Relaxed surfaces of MnWO4 (P2/c)

Miller indices refer to the conventional cell with roughly a = 4.8 Å, b = 5.8 Å, c = 5.0 Å, beta = 91.1°. A slab's termination, or an adsorbate's site, needn't be the most stable one. Unless it was free, the lattice is the bulk crystal's, which may come from another functional.

A (010) slab with OH added as an adsorbate (HMn8O33W8, net moment 1 μB), relaxed in r2SCAN+U with the first 16 atoms held:
50
Lattice="4.9997 0 0 0.186 9.6458 0 0 0 24.8254" pbc="T T F"
O 2.895 1.142 6.116
O 4.687 3.688 6.116
O 2.988 5.965 6.115
O 4.78 8.51 6.116
Mn 1.291 2.414 6.598
Mn 1.384 7.237 6.597
W 3.744 0.003 7.186
W 3.837 4.826 7.186
O 0.266 1.046 7.69
O 2.316 3.783 7.69
O 0.359 5.869 7.691
O 2.409 8.606 7.691
O 2.783 1.018 8.866
O 4.798 3.811 8.865
O 2.877 5.842 8.865
O 4.891 8.633 8.866
W 1.241 0.011 9.33
W 1.341 4.819 9.329
Mn 3.792 2.418 10.116
Mn 3.885 7.236 10.076
O 0.632 6.04 10.431
O 2.139 8.442 10.439
O 0.535 1.209 10.457
O 2.041 3.613 10.451
O 3.149 6.04 11.84
O 3.026 1.204 11.905
O 4.541 3.6 11.896
O 4.62 8.435 11.902
Mn 1.395 7.241 12.175
Mn 1.285 2.422 12.271
W 3.868 4.866 12.987
W 3.882 9.619 13.017
O 0.433 5.843 13.379
O 2.326 8.645 13.436
O 0.254 0.979 13.506
O 2.317 3.84 13.468
O 2.716 1.062 14.641
O 4.85 3.84 14.635
O 2.932 5.922 14.585
O 4.819 8.563 14.715
W 1.198 0.009 15.13
W 1.394 4.896 15.092
Mn 3.783 2.468 15.695
Mn 3.896 7.267 15.952
O 0.538 6.128 16.069
O 2.325 8.507 16.134
O 0.373 1.127 16.227
O 2.181 3.748 16.189
O 3.342 6.451 17.457
H 2.447 6.743 17.674

A (010) slab with O added as an adsorbate (Mn8O33W8), relaxed in r2SCAN+U with the first 16 atoms held:
49
Lattice="4.9997 0 0 0.186 9.6458 0 0 0 24.8254" pbc="T T F"
O 2.895 1.142 6.116
O 4.687 3.688 6.116
O 2.988 5.965 6.115
O 4.78 8.51 6.116
Mn 1.291 2.414 6.598
Mn 1.384 7.237 6.597
W 3.744 0.003 7.186
W 3.837 4.826 7.186
O 0.266 1.046 7.69
O 2.316 3.783 7.69
O 0.359 5.869 7.691
O 2.409 8.606 7.691
O 2.783 1.018 8.866
O 4.798 3.811 8.865
O 2.877 5.842 8.865
O 4.891 8.633 8.866
W 1.245 0.001 9.331
W 1.337 4.827 9.33
Mn 3.795 2.412 10.092
Mn 3.879 7.238 10.099
O 0.544 1.216 10.445
O 2.052 3.619 10.442
O 0.627 6.032 10.449
O 2.131 8.439 10.452
O 3.064 1.222 11.86
O 4.561 3.639 11.87
O 3.12 6.04 11.903
O 4.616 8.426 11.856
Mn 1.308 2.411 12.219
Mn 1.364 7.228 12.238
W 3.84 4.82 13
W 3.926 9.638 12.987
O 0.334 0.981 13.446
O 2.297 3.814 13.45
O 0.352 5.861 13.509
O 2.392 8.608 13.492
O 2.782 1.085 14.545
O 4.864 8.636 14.548
O 4.825 3.736 14.589
O 2.841 5.85 14.687
W 1.236 0.03 15.088
W 1.34 4.767 15.153
Mn 3.771 2.404 15.704
Mn 4.022 7.187 15.665
O 0.426 1.213 16.11
O 2.188 3.621 16.212
O 0.431 5.798 16.27
O 1.485 8.204 16.342
O 2.777 8.887 16.358

A (010) slab with O2H added as an adsorbate (HMn8O34W8, net moment 1 μB), relaxed in r2SCAN+U with the first 16 atoms held:
51
Lattice="4.9997 0 0 0.186 9.6458 0 0 0 24.8254" pbc="T T F"
O 2.895 1.142 6.116
O 4.687 3.688 6.116
O 2.988 5.965 6.115
O 4.78 8.51 6.116
Mn 1.291 2.414 6.598
Mn 1.384 7.237 6.597
W 3.744 0.003 7.186
W 3.837 4.826 7.186
O 0.266 1.046 7.69
O 2.316 3.783 7.69
O 0.359 5.869 7.691
O 2.409 8.606 7.691
O 2.783 1.018 8.866
O 4.798 3.811 8.865
O 2.877 5.842 8.865
O 4.891 8.633 8.866
W 1.335 4.833 9.329
W 1.434 9.639 9.329
Mn 3.791 2.414 10.078
Mn 3.885 7.233 10.12
O 0.538 1.209 10.439
O 2.044 3.61 10.429
O 0.632 6.036 10.452
O 2.146 8.443 10.454
O 3.069 1.218 11.908
O 4.519 3.608 11.852
O 3.118 6.046 11.888
O 4.669 8.452 11.901
Mn 1.281 2.4 12.171
Mn 1.389 7.232 12.273
W 3.811 0.033 13.02
W 3.782 4.782 12.984
O 2.216 3.812 13.379
O 0.368 1.007 13.452
O 0.327 5.814 13.466
O 2.451 8.659 13.495
O 4.698 3.739 14.612
O 2.797 5.829 14.629
O 4.982 8.585 14.642
O 2.884 1.075 14.716
W 1.256 4.785 15.093
W 1.502 9.628 15.141
Mn 3.891 7.19 15.676
Mn 3.764 2.418 15.91
O 2.077 3.558 16.068
O 0.429 1.111 16.183
O 0.454 5.909 16.208
O 2.333 8.499 16.229
O 4.366 3.278 17.428
H 4.669 1.622 18.25
O 3.872 2.18 18.173

A (010) slab with O2H added as an adsorbate (HMn8O34W8, net moment 1 μB), relaxed in r2SCAN+U with the first 16 atoms held:
51
Lattice="4.9997 0 0 0.186 9.6458 0 0 0 24.8254" pbc="T T F"
O 2.895 1.142 6.116
O 4.687 3.688 6.116
O 2.988 5.965 6.115
O 4.78 8.51 6.116
Mn 1.291 2.414 6.598
Mn 1.384 7.237 6.597
W 3.744 0.003 7.186
W 3.837 4.826 7.186
O 0.266 1.046 7.69
O 2.316 3.783 7.69
O 0.359 5.869 7.691
O 2.409 8.606 7.691
O 2.783 1.018 8.866
O 4.798 3.811 8.865
O 2.877 5.842 8.865
O 4.891 8.633 8.866
W 1.335 4.832 9.33
W 1.432 9.643 9.33
Mn 3.79 2.414 10.08
Mn 3.883 7.236 10.111
O 0.537 1.212 10.439
O 2.044 3.615 10.437
O 0.631 6.037 10.45
O 2.139 8.441 10.453
O 3.054 1.219 11.894
O 4.527 3.61 11.855
O 3.124 6.041 11.896
O 4.648 8.448 11.886
Mn 1.287 2.411 12.19
Mn 1.385 7.238 12.258
W 3.787 0.027 13.006
W 3.808 4.791 12.991
O 0.34 1.01 13.435
O 2.251 3.805 13.419
O 0.358 5.819 13.461
O 2.425 8.653 13.483
O 4.75 3.753 14.606
O 2.829 5.828 14.641
O 4.957 8.591 14.618
O 2.84 1.071 14.69
W 1.284 4.796 15.102
W 1.48 9.639 15.123
Mn 3.885 7.221 15.691
Mn 3.809 2.402 15.925
O 0.375 1.122 16.151
O 2.104 3.592 16.159
O 0.487 5.951 16.181
O 2.302 8.509 16.217
O 4.37 3.362 17.501
H 1.2 3.212 17.727
O 0.419 2.888 18.236

A (010) slab with O2H added as an adsorbate (HMn8O34W8, net moment 1 μB), relaxed in r2SCAN+U with the first 16 atoms held:
51
Lattice="4.9997 0 0 0.186 9.6458 0 0 0 24.8254" pbc="T T F"
O 2.895 1.142 6.116
O 4.687 3.688 6.116
O 2.988 5.965 6.115
O 4.78 8.51 6.116
Mn 1.291 2.414 6.598
Mn 1.384 7.237 6.597
W 3.744 0.003 7.186
W 3.837 4.826 7.186
O 0.266 1.046 7.69
O 2.316 3.783 7.69
O 0.359 5.869 7.691
O 2.409 8.606 7.691
O 2.783 1.018 8.866
O 4.798 3.811 8.865
O 2.877 5.842 8.865
O 4.891 8.633 8.866
W 1.334 4.834 9.33
W 1.434 9.64 9.33
Mn 3.79 2.415 10.076
Mn 3.884 7.235 10.116
O 0.538 1.211 10.44
O 2.042 3.611 10.431
O 0.63 6.037 10.451
O 2.144 8.444 10.455
O 3.07 1.22 11.907
O 4.515 3.61 11.852
O 3.112 6.047 11.882
O 4.671 8.454 11.896
Mn 1.28 2.402 12.175
Mn 1.388 7.235 12.278
W 3.812 0.033 13.017
W 3.775 4.785 12.98
O 2.212 3.814 13.384
O 0.366 1.013 13.458
O 0.317 5.819 13.466
O 2.458 8.66 13.496
O 4.689 3.745 14.611
O 2.789 5.836 14.625
O 4.985 8.59 14.638
O 2.879 1.082 14.714
W 1.25 4.797 15.096
W 1.502 9.635 15.146
Mn 3.887 7.199 15.669
Mn 3.761 2.437 15.891
O 2.057 3.573 16.08
O 0.437 1.105 16.201
O 0.447 5.921 16.21
O 2.333 8.501 16.229
O 4.359 3.277 17.424
O 3.826 2.162 18.114
H 4.606 1.578 18.169
